Relaxed point defects in Ti4GeSi3 (P21/m)

Each is one defect in a periodic cell, named by the atoms that it adds and removes. Nearby atoms may have rearranged, and its site needn't be the most stable one. Unless it was free, the lattice is the bulk crystal's, which may come from another functional.

Cu in place of one Ti atom (CuGe12Si36Ti47), relaxed in r2SCAN:
96
Lattice="10.0357 0 -0.004 0 10.948 0 10.0258 21.896 13.1292" pbc="T T T"
Si 3.229 0.914 0.31
Si 8.229 0.914 0.284
Si 3.226 4.569 0.292
Si 8.254 4.563 0.299
Si 3.226 8.207 0.293
Si 8.254 8.212 0.3
Cu 0.548 11.862 0.664
Ti 5.652 4.561 1.11
Ti 10.673 4.572 1.122
Ti 5.652 8.215 1.11
Ti 10.673 8.203 1.122
Ti 5.648 11.862 1.097
Ti 3.181 6.388 2.102
Ti 8.208 6.388 2.109
Ti 3.185 10.024 2.103
Ti 8.199 10.038 2.106
Ti 3.184 13.699 2.103
Ti 8.199 13.686 2.106
Ge 10.778 10.094 2.918
Ge 10.777 13.629 2.918
Ge 5.792 6.388 2.979
Ge 10.81 6.388 2.992
Ge 5.788 10.044 2.976
Ge 5.788 13.68 2.976
Si 4.245 8.214 3.593
Si 9.291 8.224 3.596
Si 4.226 11.862 3.595
Si 9.235 11.862 3.612
Si 4.245 15.51 3.593
Si 9.291 15.5 3.596
Ti 6.893 8.217 4.482
Ti 11.894 8.221 4.489
Ti 6.867 11.862 4.507
Ti 11.892 11.862 4.513
Ti 6.893 15.506 4.482
Ti 11.893 15.502 4.488
Ti 4.37 10.039 5.426
Ti 9.39 10.038 5.439
Ti 4.37 13.684 5.426
Ti 9.39 13.686 5.439
Ti 4.368 17.336 5.422
Ti 9.385 17.336 5.427
Si 6.801 13.688 6.297
Si 11.819 13.688 6.292
Si 6.799 17.336 6.283
Si 11.819 17.336 6.285
Si 6.801 20.984 6.297
Si 11.819 20.983 6.292
Si 13.264 11.862 6.848
Si 8.249 15.513 6.848
Si 13.268 15.512 6.846
Si 8.249 19.159 6.848
Si 13.268 19.16 6.846
Si 8.246 11.862 6.861
Ti 10.68 15.512 7.71
Ti 15.7 15.513 7.713
Ti 10.68 19.159 7.71
Ti 15.7 19.158 7.713
Ti 10.682 22.81 7.71
Ti 15.694 22.81 7.72
Ti 8.169 17.336 8.645
Ti 13.196 17.336 8.648
Ti 8.168 20.978 8.655
Ti 13.192 20.985 8.651
Ti 8.168 24.642 8.655
Ti 13.192 24.635 8.651
Si 10.814 17.336 9.54
Si 15.827 17.336 9.544
Si 10.804 20.982 9.538
Si 15.821 20.986 9.549
Si 10.804 24.638 9.538
Si 15.821 24.633 9.549
Ge 9.258 22.81 10.149
Ge 9.27 19.151 10.151
Ge 14.288 19.159 10.161
Ge 14.271 22.81 10.167
Ge 9.27 26.468 10.151
Ge 14.288 26.46 10.161
Ti 11.877 19.156 11.03
Ti 16.895 19.162 11.037
Ti 11.853 22.81 11.029
Ti 16.886 22.81 11.039
Ti 11.877 26.463 11.03
Ti 16.895 26.458 11.037
Ti 9.391 20.97 11.993
Ti 14.409 20.988 12.028
Ti 9.391 24.65 11.993
Ti 14.41 24.631 12.027
Ti 9.405 28.284 12.022
Ti 14.429 28.284 12.026
Si 16.841 24.636 12.84
Si 11.83 28.284 12.838
Si 16.849 28.284 12.847
Si 16.841 31.932 12.84
Si 11.819 24.645 12.858
Si 11.818 31.923 12.858

Cu in place of one Ge atom (CuGe11Si36Ti48), relaxed in r2SCAN:
96
Lattice="10.0357 0 -0.004 0 10.948 0 10.0258 21.896 13.1292" pbc="T T T"
Si 3.235 0.912 0.264
Si 8.242 0.912 0.292
Si 3.229 4.554 0.285
Si 8.238 4.561 0.287
Si 3.229 8.218 0.285
Si 8.238 8.212 0.287
Ti 5.647 4.562 1.11
Ti 10.665 4.563 1.1
Ti 5.647 8.21 1.11
Ti 10.665 8.21 1.1
Ti 5.648 11.86 1.107
Ti 10.666 11.86 1.108
Ti 3.181 6.386 2.092
Ti 8.198 6.386 2.096
Ti 3.181 10.041 2.095
Ti 8.201 10.035 2.099
Ti 3.181 13.68 2.095
Ti 8.201 13.686 2.099
Ge 5.782 6.386 2.972
Ge 10.805 6.386 2.969
Ge 5.786 10.035 2.973
Ge 10.806 10.034 2.969
Ge 5.786 13.685 2.973
Ge 10.806 13.687 2.969
Si 4.242 8.212 3.588
Si 9.262 8.209 3.588
Si 4.246 11.86 3.585
Si 9.266 11.86 3.589
Si 4.242 15.508 3.588
Si 9.262 15.511 3.588
Ti 6.876 8.207 4.484
Ti 11.894 8.21 4.484
Ti 6.882 11.86 4.48
Ti 11.899 11.86 4.478
Ti 6.876 15.514 4.484
Ti 11.894 15.51 4.484
Ti 4.365 10.041 5.419
Ti 9.388 10.033 5.417
Ti 4.365 13.68 5.419
Ti 9.388 13.687 5.417
Ti 4.361 17.334 5.419
Ti 9.382 17.334 5.422
Si 6.798 13.687 6.28
Si 11.82 13.68 6.287
Si 6.788 17.334 6.295
Si 11.817 17.334 6.286
Si 6.798 20.982 6.28
Si 11.82 20.989 6.287
Si 8.248 11.86 6.844
Si 8.244 15.509 6.848
Si 13.264 15.505 6.849
Si 8.244 19.16 6.848
Si 13.264 19.164 6.849
Si 13.273 11.86 6.87
Ti 10.677 15.508 7.707
Ti 15.695 15.495 7.719
Ti 10.677 19.16 7.707
Ti 15.695 19.174 7.719
Ti 10.676 22.808 7.707
Ti 15.709 22.808 7.672
Ti 13.184 17.334 8.644
Ti 8.16 17.334 8.65
Ti 8.143 20.984 8.655
Ti 13.175 20.991 8.659
Ti 8.143 24.633 8.655
Ti 13.175 24.625 8.659
Si 10.798 17.334 9.54
Si 15.811 17.334 9.542
Si 10.791 20.984 9.541
Si 10.791 24.632 9.541
Si 15.752 21.046 9.572
Si 15.752 24.57 9.572
Ge 14.281 19.165 10.147
Cu 14.359 22.808 10.093
Ge 14.281 26.452 10.147
Ge 9.255 19.16 10.156
Ge 9.264 22.808 10.153
Ge 9.255 26.457 10.156
Ti 11.868 19.165 11.024
Ti 16.873 19.17 11.022
Ti 11.899 22.808 10.998
Ti 16.909 22.808 11.037
Ti 16.873 26.446 11.022
Ti 11.868 26.452 11.024
Ti 9.397 20.986 12.024
Ti 14.416 20.996 12.002
Ti 9.397 24.631 12.024
Ti 14.416 24.621 12.002
Ti 9.398 28.282 12.024
Ti 14.417 28.282 12.014
Si 11.822 24.627 12.829
Si 16.838 24.632 12.834
Si 11.829 28.282 12.833
Si 16.839 28.282 12.829
Si 11.822 31.937 12.829
Si 16.838 31.932 12.834

Cu in place of one Si atom (CuGe12Si35Ti48), relaxed in r2SCAN:
96
Lattice="10.0357 0 -0.004 0 10.948 0 10.0258 21.896 13.1292" pbc="T T T"
Si 3.233 0.912 0.327
Si 8.242 0.912 0.289
Si 3.222 4.564 0.286
Si 8.238 4.562 0.293
Si 3.222 8.209 0.286
Si 8.238 8.211 0.293
Ti 5.644 4.55 1.118
Ti 10.665 4.562 1.099
Ti 5.644 8.222 1.118
Ti 10.665 8.211 1.099
Ti 5.665 11.86 1.076
Ti 10.664 11.86 1.101
Ti 3.181 6.386 2.094
Ti 8.193 6.386 2.101
Ti 3.166 10.013 2.089
Ti 8.179 10.034 2.104
Ti 3.166 13.708 2.089
Ti 8.179 13.687 2.104
Ge 5.779 6.386 2.976
Ge 10.803 6.386 2.971
Ge 10.796 10.037 2.97
Ge 5.735 10.079 3
Ge 5.735 13.641 3
Ge 10.796 13.684 2.97
Si 4.251 8.217 3.582
Si 9.26 8.212 3.585
Cu 4.273 11.86 3.55
Si 9.263 11.86 3.579
Si 4.251 15.504 3.582
Si 9.26 15.509 3.585
Ti 6.872 8.218 4.477
Ti 11.903 8.216 4.478
Ti 6.91 11.86 4.484
Ti 11.881 11.86 4.481
Ti 6.872 15.503 4.477
Ti 11.903 15.505 4.478
Ti 4.37 10.019 5.433
Ti 9.385 10.039 5.418
Ti 4.37 13.702 5.433
Ti 9.385 13.681 5.418
Ti 4.368 17.334 5.417
Ti 9.383 17.334 5.418
Si 6.798 13.684 6.284
Si 11.816 13.685 6.285
Si 6.797 17.334 6.281
Si 11.819 17.334 6.281
Si 6.798 20.985 6.284
Si 11.816 20.984 6.285
Si 8.25 11.86 6.845
Si 13.277 11.86 6.815
Si 8.247 15.509 6.84
Si 13.269 15.51 6.846
Si 8.247 19.16 6.84
Si 13.269 19.159 6.846
Ti 10.677 15.512 7.708
Ti 15.698 15.511 7.709
Ti 10.677 19.156 7.708
Ti 15.698 19.158 7.709
Ti 10.679 22.808 7.714
Ti 15.696 22.808 7.704
Ti 8.166 17.334 8.644
Ti 13.184 17.334 8.644
Ti 8.17 20.983 8.646
Ti 13.184 20.99 8.641
Ti 8.17 24.634 8.646
Ti 13.184 24.627 8.641
Si 10.8 17.334 9.539
Si 15.816 17.334 9.537
Si 10.802 20.982 9.538
Si 15.821 20.984 9.538
Si 10.802 24.634 9.538
Si 15.821 24.633 9.538
Ge 14.28 22.808 10.149
Ge 9.258 19.157 10.156
Ge 14.277 19.162 10.152
Ge 9.263 22.808 10.158
Ge 9.258 26.459 10.156
Ge 14.277 26.455 10.152
Ti 11.863 19.158 11.027
Ti 16.881 19.155 11.028
Ti 11.868 22.808 11.025
Ti 16.886 22.808 11.024
Ti 11.863 26.458 11.027
Ti 16.881 26.461 11.028
Ti 9.402 20.981 12.021
Ti 14.415 20.99 12.017
Ti 9.402 24.636 12.021
Ti 14.415 24.626 12.017
Ti 9.394 28.282 12.024
Ti 14.413 28.282 12.014
Si 11.829 24.628 12.836
Si 16.842 24.635 12.83
Si 11.822 28.282 12.834
Si 16.832 28.282 12.842
Si 11.829 31.936 12.836
Si 16.842 31.93 12.83

As in place of one Ti atom (AsGe12Si36Ti47), relaxed in r2SCAN:
96
Lattice="10.0357 0 -0.004 0 10.948 0 10.0258 21.896 13.1292" pbc="T T T"
Si 7.992 0.912 0.206
Si 3.211 0.912 0.301
Si 3.248 4.582 0.282
Si 8.263 4.56 0.301
Si 3.248 8.191 0.282
Si 8.263 8.212 0.301
As 10.25 11.86 0.637
Ti 5.658 4.577 1.122
Ti 10.693 4.614 1.133
Ti 5.658 8.195 1.122
Ti 10.693 8.159 1.133
Ti 5.605 11.86 1.085
Ti 3.189 6.386 2.11
Ti 8.216 6.386 2.111
Ti 3.204 9.992 2.105
Ti 8.216 10.059 2.08
Ti 3.204 13.729 2.105
Ti 8.216 13.661 2.08
Ge 10.81 10.064 2.936
Ge 10.81 13.656 2.936
Ge 5.805 6.386 2.995
Ge 10.817 6.386 3.018
Ge 5.802 10.045 2.97
Ge 5.802 13.676 2.97
Si 4.259 8.209 3.603
Si 9.293 8.229 3.592
Si 4.227 11.86 3.582
Si 9.268 11.86 3.628
Si 4.259 15.511 3.603
Si 9.293 15.491 3.592
Ti 6.9 8.219 4.488
Ti 11.903 8.209 4.5
Ti 6.884 11.86 4.501
Ti 11.896 11.86 4.505
Ti 6.9 15.502 4.488
Ti 11.903 15.512 4.5
Ti 4.376 10.041 5.425
Ti 4.376 13.68 5.425
Ti 4.376 17.334 5.432
Ti 9.389 17.334 5.432
Ti 9.393 10.033 5.45
Ti 9.393 13.687 5.45
Si 6.805 13.685 6.296
Si 11.821 13.686 6.291
Si 6.808 17.334 6.285
Si 11.824 17.334 6.294
Si 6.805 20.984 6.296
Si 11.821 20.982 6.291
Si 13.266 11.86 6.848
Si 13.272 15.507 6.848
Si 13.272 19.161 6.848
Si 8.249 11.86 6.866
Si 8.255 15.512 6.852
Si 8.255 19.156 6.852
Ti 10.685 15.509 7.714
Ti 15.703 15.512 7.705
Ti 10.685 19.16 7.714
Ti 15.703 19.156 7.705
Ti 10.684 22.808 7.712
Ti 15.695 22.808 7.712
Ti 13.193 17.334 8.643
Ti 8.173 17.334 8.65
Ti 8.164 20.969 8.657
Ti 13.185 20.984 8.65
Ti 8.164 24.647 8.657
Ti 13.185 24.633 8.65
Si 10.815 17.334 9.542
Si 15.824 17.334 9.528
Si 10.804 20.982 9.548
Si 15.814 20.977 9.535
Si 10.804 24.635 9.548
Si 15.814 24.64 9.535
Ge 14.284 19.153 10.15
Ge 9.25 22.808 10.134
Ge 14.284 26.463 10.15
Ge 9.277 19.154 10.163
Ge 14.27 22.808 10.154
Ge 9.277 26.463 10.163
Ti 16.893 19.14 11.016
Ti 11.88 19.155 11.034
Ti 11.863 22.808 11.029
Ti 16.861 22.808 11.008
Ti 11.88 26.461 11.034
Ti 16.893 26.476 11.016
Ti 9.378 20.995 12.022
Ti 14.396 20.982 12.003
Ti 9.378 24.622 12.022
Ti 14.396 24.635 12.003
Ti 9.411 28.282 12.029
Ti 14.442 28.282 12.013
Si 16.789 24.688 12.812
Si 11.84 28.282 12.827
Si 16.861 28.282 12.845
Si 16.789 31.876 12.812
Si 11.826 24.664 12.891
Si 11.826 31.9 12.891

As in place of one Ge atom (AsGe11Si36Ti48), relaxed in r2SCAN:
96
Lattice="10.0357 0 -0.004 0 10.948 0 10.0258 21.896 13.1292" pbc="T T T"
Si 3.216 0.914 0.307
Si 8.238 0.914 0.287
Si 3.223 4.563 0.291
Si 8.242 4.563 0.292
Si 3.223 8.213 0.291
Si 8.242 8.213 0.292
Ti 5.646 4.562 1.104
Ti 10.665 4.563 1.102
Ti 5.646 8.213 1.104
Ti 10.665 8.213 1.102
Ti 5.644 11.862 1.103
Ti 10.66 11.862 1.101
Ti 3.181 6.388 2.1
Ti 8.199 6.388 2.098
Ti 3.179 10.034 2.102
Ti 8.196 10.039 2.097
Ti 3.179 13.69 2.102
Ti 8.196 13.684 2.097
Ge 5.787 6.388 2.972
Ge 10.804 6.388 2.97
Ge 5.785 10.038 2.971
Ge 10.802 10.038 2.97
Ge 5.785 13.685 2.971
Ge 10.802 13.686 2.97
Si 4.247 8.211 3.59
Si 9.264 8.214 3.587
Si 4.244 11.862 3.591
Si 9.261 11.862 3.587
Si 4.247 15.512 3.59
Si 9.263 15.51 3.586
Ti 6.881 8.215 4.482
Ti 11.899 8.213 4.481
Ti 6.878 11.862 4.484
Ti 11.896 11.862 4.482
Ti 6.881 15.508 4.482
Ti 11.899 15.511 4.481
Ti 4.37 10.035 5.423
Ti 9.386 10.038 5.42
Ti 4.37 13.689 5.423
Ti 9.386 13.685 5.421
Ti 4.371 17.336 5.423
Ti 9.39 17.336 5.418
Si 6.798 13.684 6.289
Si 11.814 13.688 6.284
Si 6.804 17.336 6.281
Si 11.817 17.336 6.284
Si 6.798 20.987 6.289
Si 11.815 20.983 6.284
Si 8.248 11.862 6.845
Si 13.262 11.862 6.83
Si 8.251 15.512 6.841
Si 13.266 15.511 6.844
Si 8.251 19.16 6.841
Si 13.266 19.161 6.844
Ti 10.68 15.511 7.709
Ti 15.697 15.518 7.7
Ti 10.68 19.16 7.709
Ti 15.697 19.153 7.7
Ti 10.68 22.81 7.708
Ti 15.685 22.809 7.727
Ti 8.172 17.336 8.644
Ti 13.187 17.336 8.646
Ti 8.18 20.985 8.643
Ti 13.194 20.996 8.649
Ti 8.18 24.635 8.643
Ti 13.193 24.624 8.649
Si 10.804 17.336 9.54
Si 15.824 17.335 9.536
Si 10.807 20.986 9.541
Si 15.85 20.953 9.521
Si 10.806 24.634 9.541
Si 15.85 24.666 9.52
Ge 9.264 19.159 10.158
Ge 14.282 19.16 10.156
Ge 9.259 22.81 10.161
As 14.274 22.81 10.167
Ge 9.264 26.46 10.158
Ge 14.281 26.459 10.157
Ti 11.869 19.16 11.03
Ti 16.889 19.156 11.028
Ti 11.873 22.81 11.031
Ti 16.863 22.81 11.017
Ti 11.869 26.46 11.03
Ti 16.889 26.463 11.028
Ti 9.399 20.984 12.025
Ti 14.414 20.995 12.019
Ti 9.399 24.636 12.025
Ti 14.414 24.626 12.019
Ti 9.4 28.284 12.026
Ti 14.419 28.284 12.024
Si 11.822 24.635 12.837
Si 16.839 24.634 12.833
Si 11.823 28.284 12.837
Si 16.842 28.284 12.838
Si 11.822 31.933 12.837
Si 16.839 31.933 12.833

As in place of one Si atom (AsGe12Si35Ti48), relaxed in r2SCAN:
96
Lattice="10.0357 0 -0.004 0 10.948 0 10.0258 21.896 13.1292" pbc="T T T"
Si 3.216 0.912 0.279
Si 8.239 0.912 0.285
Si 3.22 4.566 0.282
Si 8.242 4.563 0.283
Si 3.22 8.206 0.282
Si 8.242 8.209 0.283
Ti 5.643 4.574 1.088
Ti 10.666 4.562 1.101
Ti 5.643 8.198 1.088
Ti 10.666 8.211 1.101
Ti 5.639 11.86 1.119
Ti 10.664 11.86 1.099
Ti 3.182 6.386 2.094
Ti 8.202 6.386 2.092
Ti 3.185 10.024 2.088
Ti 8.219 10.035 2.086
Ti 3.185 13.697 2.088
Ti 8.219 13.686 2.086
Ge 5.836 9.981 2.941
Ge 5.836 13.74 2.941
Ge 5.79 6.386 2.966
Ge 10.807 6.386 2.97
Ge 10.811 10.036 2.97
Ge 10.811 13.685 2.97
Si 4.248 8.208 3.589
Si 9.265 8.21 3.586
As 4.179 11.86 3.63
Si 9.252 11.86 3.59
Si 4.248 15.513 3.589
Si 9.265 15.511 3.586
Ti 6.883 8.201 4.487
Ti 11.899 8.209 4.484
Ti 6.856 11.86 4.471
Ti 11.843 11.86 4.517
Ti 6.883 15.52 4.487
Ti 11.899 15.512 4.484
Ti 4.366 10.021 5.437
Ti 9.382 10.034 5.419
Ti 4.366 13.7 5.437
Ti 9.382 13.687 5.419
Ti 4.369 17.334 5.425
Ti 9.385 17.334 5.421
Si 6.795 13.685 6.282
Si 11.811 13.691 6.292
Si 6.798 17.334 6.293
Si 11.812 17.334 6.284
Si 6.795 20.983 6.282
Si 11.811 20.977 6.292
Si 8.24 11.86 6.838
Si 8.247 15.51 6.847
Si 13.26 15.515 6.849
Si 8.247 19.159 6.847
Si 13.26 19.153 6.849
Si 13.253 11.86 6.859
Ti 10.675 15.512 7.709
Ti 15.694 15.508 7.705
Ti 10.675 19.157 7.709
Ti 15.694 19.16 7.705
Ti 10.669 22.808 7.707
Ti 15.69 22.808 7.702
Ti 8.166 17.334 8.649
Ti 13.182 17.334 8.65
Ti 8.163 20.986 8.644
Ti 13.181 20.98 8.65
Ti 8.163 24.631 8.644
Ti 13.181 24.637 8.65
Si 10.798 17.334 9.54
Si 15.819 17.334 9.537
Si 10.797 20.984 9.539
Si 15.817 20.985 9.536
Si 10.797 24.632 9.539
Si 15.817 24.631 9.536
Ge 9.259 19.161 10.155
Ge 14.28 19.159 10.155
Ge 9.257 22.808 10.155
Ge 14.276 22.808 10.155
Ge 9.259 26.456 10.155
Ge 14.28 26.458 10.155
Ti 11.866 19.159 11.024
Ti 16.884 19.163 11.023
Ti 11.865 22.808 11.028
Ti 16.882 22.808 11.025
Ti 11.866 26.458 11.024
Ti 16.884 26.454 11.023
Ti 9.398 20.985 12.024
Ti 14.418 20.982 12.023
Ti 9.398 24.632 12.024
Ti 14.418 24.634 12.023
Ti 9.4 28.282 12.02
Ti 14.42 28.282 12.02
Si 11.82 24.637 12.833
Si 16.84 24.632 12.835
Si 11.819 28.282 12.832
Si 16.847 28.282 12.823
Si 11.82 31.928 12.833
Si 16.84 31.933 12.835

Pt in place of one Ti atom (Ge12PtSi36Ti47), relaxed in r2SCAN:
96
Lattice="10.0357 0 -0.004 0 10.948 0 10.0258 21.896 13.1292" pbc="T T T"
Si 3.256 0.914 0.297
Si 8.227 0.914 0.265
Si 3.229 4.575 0.298
Si 8.253 4.566 0.301
Si 3.229 8.2 0.298
Si 8.252 8.21 0.301
Pt 0.599 11.862 0.708
Ti 5.654 4.559 1.111
Ti 10.67 4.581 1.122
Ti 5.653 8.217 1.111
Ti 10.669 8.195 1.122
Ti 5.66 11.862 1.106
Ti 3.178 6.388 2.105
Ti 8.204 6.388 2.109
Ti 3.18 10.028 2.096
Ti 8.201 10.041 2.104
Ti 3.18 13.696 2.096
Ti 8.201 13.683 2.104
Ge 10.781 10.091 2.93
Ge 10.781 13.633 2.93
Ge 5.787 6.388 2.98
Ge 10.809 6.388 2.993
Ge 5.783 10.042 2.979
Ge 5.783 13.681 2.979
Si 4.239 8.215 3.594
Si 9.286 8.221 3.594
Si 4.22 11.862 3.6
Si 9.222 11.862 3.643
Si 4.239 15.508 3.594
Si 9.285 15.503 3.594
Ti 6.892 8.219 4.48
Ti 11.892 8.218 4.495
Ti 6.857 11.862 4.509
Ti 11.895 11.862 4.531
Ti 6.892 15.504 4.48
Ti 11.892 15.505 4.495
Ti 4.37 10.04 5.429
Ti 9.397 10.035 5.439
Ti 4.37 13.684 5.429
Ti 9.396 13.689 5.439
Ti 4.363 17.336 5.42
Ti 9.386 17.336 5.427
Si 6.801 13.688 6.296
Si 11.82 13.69 6.297
Si 6.796 17.336 6.28
Si 11.818 17.336 6.29
Si 6.801 20.984 6.296
Si 11.82 20.981 6.297
Si 8.246 15.513 6.845
Si 13.269 15.512 6.846
Si 8.246 19.158 6.845
Si 13.269 19.159 6.846
Si 8.245 11.862 6.858
Si 13.263 11.862 6.852
Ti 10.678 15.512 7.708
Ti 15.699 15.513 7.713
Ti 10.678 19.159 7.708
Ti 15.699 19.158 7.713
Ti 10.679 22.81 7.703
Ti 15.695 22.81 7.722
Ti 8.166 17.336 8.637
Ti 13.2 17.336 8.644
Ti 8.166 20.978 8.653
Ti 13.193 20.984 8.653
Ti 8.166 24.642 8.653
Ti 13.193 24.635 8.653
Si 10.821 17.336 9.539
Si 15.827 17.336 9.545
Si 10.803 20.982 9.531
Si 15.823 20.984 9.549
Si 10.804 24.637 9.53
Si 15.823 24.636 9.549
Ge 9.269 19.145 10.139
Ge 9.259 22.81 10.145
Ge 9.269 26.474 10.139
Ge 14.286 19.16 10.162
Ge 14.278 22.81 10.163
Ge 14.286 26.46 10.162
Ti 11.872 19.161 11.031
Ti 16.898 19.161 11.038
Ti 11.858 22.81 11.011
Ti 16.892 22.81 11.04
Ti 11.872 26.459 11.031
Ti 16.898 26.458 11.038
Ti 9.379 20.95 11.982
Ti 14.401 20.989 12.031
Ti 14.402 24.631 12.031
Ti 9.379 24.67 11.982
Ti 9.404 28.284 12.023
Ti 14.431 28.284 12.025
Si 16.84 24.635 12.839
Si 11.831 24.664 12.841
Si 11.829 28.284 12.837
Si 16.846 28.284 12.849
Si 11.831 31.904 12.841
Si 16.84 31.932 12.839

Pt in place of one Ge atom (Ge11PtSi36Ti48), relaxed in r2SCAN:
96
Lattice="10.0357 0 -0.004 0 10.948 0 10.0258 21.896 13.1292" pbc="T T T"
Si 3.234 0.912 0.29
Si 8.246 0.912 0.296
Si 3.224 4.561 0.3
Si 8.24 4.562 0.293
Si 3.224 8.212 0.3
Si 8.24 8.211 0.293
Ti 5.646 4.56 1.118
Ti 10.664 4.564 1.104
Ti 5.646 8.212 1.118
Ti 10.664 8.208 1.104
Ti 5.652 11.86 1.118
Ti 10.663 11.86 1.109
Ti 3.178 6.386 2.105
Ti 8.197 6.386 2.099
Ti 3.179 10.038 2.109
Ti 8.199 10.035 2.101
Ti 3.179 13.683 2.109
Ti 8.199 13.685 2.101
Ge 5.78 6.386 2.972
Ge 10.8 6.386 2.968
Ge 5.785 10.035 2.978
Ge 10.801 10.035 2.967
Ge 5.785 13.686 2.978
Ge 10.801 13.686 2.967
Si 4.243 8.213 3.59
Si 9.26 8.209 3.586
Si 4.247 11.86 3.591
Si 9.262 11.86 3.59
Si 4.243 15.508 3.59
Si 9.26 15.511 3.586
Ti 6.876 8.205 4.481
Ti 11.891 8.21 4.474
Ti 6.88 11.86 4.481
Ti 11.898 11.86 4.473
Ti 6.876 15.516 4.481
Ti 11.891 15.511 4.474
Ti 4.365 10.04 5.422
Ti 9.386 10.031 5.412
Ti 4.365 13.681 5.422
Ti 9.386 13.69 5.412
Ti 4.363 17.334 5.41
Ti 9.376 17.334 5.416
Si 6.801 13.692 6.276
Si 11.812 13.684 6.276
Si 6.788 17.334 6.288
Si 11.807 17.334 6.275
Si 6.801 20.977 6.276
Si 11.812 20.985 6.276
Si 8.25 11.86 6.836
Si 8.242 15.512 6.845
Si 13.258 15.518 6.827
Si 8.242 19.157 6.845
Si 13.258 19.151 6.827
Si 13.255 11.86 6.856
Ti 10.674 15.511 7.701
Ti 15.684 15.509 7.707
Ti 10.674 19.158 7.701
Ti 15.684 19.16 7.707
Ti 10.672 22.808 7.698
Ti 15.718 22.808 7.657
Ti 8.158 17.334 8.648
Ti 13.179 17.334 8.636
Ti 8.163 20.985 8.643
Ti 13.164 20.954 8.64
Ti 8.163 24.632 8.643
Ti 13.164 24.663 8.64
Si 10.796 17.334 9.54
Si 15.809 17.334 9.544
Si 10.79 20.981 9.54
Si 10.79 24.636 9.54
Si 15.8 20.995 9.553
Si 15.8 24.622 9.553
Ge 9.269 22.808 10.149
Pt 14.334 22.808 10.079
Ge 14.278 19.149 10.153
Ge 9.252 19.158 10.159
Ge 9.252 26.459 10.159
Ge 14.278 26.468 10.153
Ti 11.867 19.158 11.031
Ti 16.874 19.158 11.037
Ti 11.907 22.808 11.004
Ti 16.923 22.808 11.036
Ti 11.867 26.458 11.031
Ti 16.874 26.458 11.037
Ti 9.399 20.984 12.029
Ti 14.423 20.979 12.023
Ti 9.399 24.633 12.029
Ti 14.423 24.638 12.023
Ti 9.399 28.282 12.029
Ti 14.419 28.282 12.026
Si 11.827 24.631 12.84
Si 16.845 24.632 12.839
Si 11.828 28.282 12.842
Si 16.838 28.282 12.843
Si 11.827 31.933 12.84
Si 16.845 31.933 12.839

Pt in place of one Si atom (Ge12PtSi35Ti48), relaxed in r2SCAN:
96
Lattice="10.0357 0 -0.004 0 10.948 0 10.0258 21.896 13.1292" pbc="T T T"
Si 3.216 0.912 0.317
Si 8.242 0.912 0.283
Si 3.215 4.578 0.262
Si 8.236 4.564 0.289
Si 3.215 8.195 0.262
Si 8.236 8.208 0.289
Ti 5.632 4.568 1.1
Ti 10.663 4.564 1.093
Ti 5.632 8.204 1.1
Ti 10.663 8.209 1.093
Ti 5.671 11.86 1.073
Ti 10.659 11.86 1.091
Ti 3.177 6.386 2.086
Ti 8.193 6.386 2.098
Ti 3.164 9.969 2.076
Ti 8.204 10.034 2.091
Ti 8.204 13.687 2.091
Ti 3.164 13.751 2.076
Ge 5.779 6.386 2.977
Ge 10.802 6.386 2.97
Ge 5.791 10.018 2.975
Ge 10.8 10.034 2.972
Ge 5.791 13.703 2.975
Ge 10.8 13.686 2.972
Pt 4.241 11.86 3.532
Si 4.247 8.197 3.59
Si 9.26 8.209 3.589
Si 9.265 11.86 3.575
Si 4.247 15.524 3.59
Si 9.26 15.511 3.589
Ti 6.876 8.203 4.493
Ti 11.902 8.207 4.488
Ti 6.908 11.86 4.473
Ti 11.9 11.86 4.488
Ti 6.876 15.518 4.493
Ti 11.902 15.514 4.488
Ti 4.373 10.005 5.444
Ti 9.385 10.036 5.422
Ti 4.373 13.716 5.444
Ti 9.385 13.684 5.422
Ti 4.37 17.334 5.431
Ti 9.385 17.334 5.424
Si 6.802 13.683 6.285
Si 11.819 13.69 6.297
Si 6.797 17.334 6.297
Si 11.818 17.334 6.293
Si 6.802 20.986 6.285
Si 11.819 20.979 6.297
Si 8.251 11.86 6.844
Si 13.274 11.86 6.842
Si 8.248 15.509 6.846
Si 8.248 19.159 6.846
Si 13.266 15.515 6.86
Si 13.266 19.154 6.86
Ti 10.675 15.514 7.713
Ti 15.699 15.508 7.716
Ti 10.675 19.154 7.713
Ti 15.699 19.16 7.716
Ti 10.673 22.808 7.715
Ti 15.699 22.808 7.714
Ti 8.166 17.334 8.648
Ti 8.166 20.985 8.647
Ti 8.166 24.632 8.647
Ti 13.181 17.334 8.656
Ti 13.18 20.987 8.656
Ti 13.18 24.629 8.656
Si 10.795 17.334 9.539
Si 15.814 17.334 9.537
Si 10.797 20.984 9.538
Si 15.819 20.985 9.542
Si 10.797 24.633 9.538
Si 15.819 24.632 9.542
Ge 9.256 19.159 10.155
Ge 14.278 19.163 10.154
Ge 9.258 22.808 10.16
Ge 14.28 22.808 10.156
Ge 9.256 26.458 10.155
Ge 14.278 26.453 10.154
Ti 11.859 19.159 11.018
Ti 16.88 19.155 11.025
Ti 11.867 22.808 11.024
Ti 16.882 22.808 11.026
Ti 11.859 26.458 11.018
Ti 16.88 26.462 11.025
Ti 9.4 20.98 12.018
Ti 14.415 20.989 12.021
Ti 9.4 24.637 12.018
Ti 14.415 24.628 12.021
Ti 9.388 28.282 12.018
Ti 14.415 28.282 12.003
Si 11.823 24.633 12.829
Si 16.842 24.639 12.827
Si 11.81 28.282 12.821
Si 16.834 28.282 12.832
Si 11.823 31.932 12.829
Si 16.842 31.925 12.827
